Relaxed point defects in InNaCl4 (Pbcn)

Each is one defect in a periodic cell, named by the atoms that it adds and removes. Nearby atoms may have rearranged, and its site needn't be the most stable one. Unless it was free, the lattice is the bulk crystal's, which may come from another functional.

One In vacancy (Cl64In15Na16, net moment 1 μB), relaxed in r2SCAN+rVV10:
95
Lattice="0 0 12.8172 -12.274 0 -6.4086 0 -15.416 -12.8172" pbc="T T T"
Cl -12.079 -13.244 -16.371
Cl -7.615 -14.608 -15.567
Na -9.206 -12.636 -14.316
Cl -10.745 -10.488 -13.566
Cl -10.99 -14.64 -13.431
Cl -4.662 -14.653 -13.334
Cl -7.523 -12.581 -12.186
In -6.081 -14.309 -11.22
Na -6.113 -10.46 -11.192
Cl -10.744 -12.592 -10.435
Cl -4.545 -12.611 -10.337
Cl -10.68 -8.444 -10.157
Cl -7.529 -14.6 -9.154
Cl -7.824 -6.904 -9.153
Cl -1.749 -14.688 -9.03
Cl -7.798 -10.486 -9.006
Cl -1.674 -10.467 -9.011
Na -9.302 -12.658 -8.105
In -9.258 -8.773 -8.056
In -3.113 -8.751 -8.021
Na -3.126 -12.602 -7.936
Cl -10.636 -2.835 -7.159
Cl -10.757 -10.466 -7.116
Cl -4.608 -10.445 -7.093
Cl -10.768 -14.563 -6.936
Cl -4.75 -14.648 -6.922
Cl -10.66 -6.891 -6.947
Cl -4.509 -6.878 -6.898
Cl -7.826 -8.464 -5.956
Cl -7.593 -12.539 -5.888
Cl -1.667 -8.464 -5.928
Cl -7.718 -4.893 -5.761
Cl -1.531 -12.596 -5.713
In -6.214 -14.295 -4.869
In -0.026 -14.317 -4.813
Na -0.018 -10.481 -4.836
Na -12.27 -10.41 -4.787
Na -6.181 -10.424 -4.834
In -9.227 -6.574 -4.848
In -3.072 -6.588 -4.799
Na -9.237 -2.763 -4.828
Cl -10.297 -12.311 -4.142
Cl -4.743 -12.575 -3.929
Cl -10.704 -4.901 -3.871
Cl -11.324 -1.083 -3.949
Cl -4.543 -4.9 -3.822
Cl -10.643 -8.453 -3.739
Cl -4.488 -8.482 -3.711
Cl -7.791 -6.932 -2.745
Cl -1.641 -6.934 -2.701
Cl -1.351 -14.532 -2.624
Cl -7.655 -2.766 -2.574
Cl -7.712 -10.492 -2.541
Cl -1.591 -10.521 -2.521
Cl -1.425 -2.569 -2.385
Na -3.171 -12.644 -1.772
In -9.22 -8.789 -1.634
In -3.073 -8.794 -1.607
Na -6.178 -4.915 -1.623
Na -0.019 -4.824 -1.648
In -6.16 -1.074 -1.636
Cl -10.911 -2.683 -0.791
Cl -4.694 -2.784 -0.68
Cl -4.518 -10.52 -0.641
Cl -10.656 -6.915 -0.547
Cl -4.512 -6.934 -0.517
Cl -7.573 -0.706 0.446
Cl -7.822 -8.476 0.481
Cl -1.666 -8.475 0.508
Cl -7.764 -4.885 0.604
Cl -1.593 -4.912 0.63
Cl -1.103 -0.91 0.779
Na -9.269 -2.728 1.476
In -9.243 -6.578 1.559
In -3.099 -6.571 1.588
Na -3.045 -2.763 1.555
Cl -10.715 -4.867 2.486
Cl -4.589 -4.87 2.503
Cl -10.835 -0.743 2.623
Cl -4.544 -8.419 2.699
Cl -4.735 -0.806 2.681
Cl -1.676 -6.898 3.693
Cl -7.613 -2.778 3.751
Cl -1.753 -2.871 3.989
In -0.282 -1.059 4.745
Na -6.173 -4.898 4.766
Na -0.049 -4.877 4.793
In -6.174 -1.103 4.786
In -12.04 -0.958 4.914
Cl -4.776 -2.792 5.858
Cl -7.632 -0.732 6.868
Cl -1.5 -0.768 6.999
Cl -1.587 -4.88 7.114
Na -3.052 -2.753 8.129
Cl -4.752 -0.72 9.098
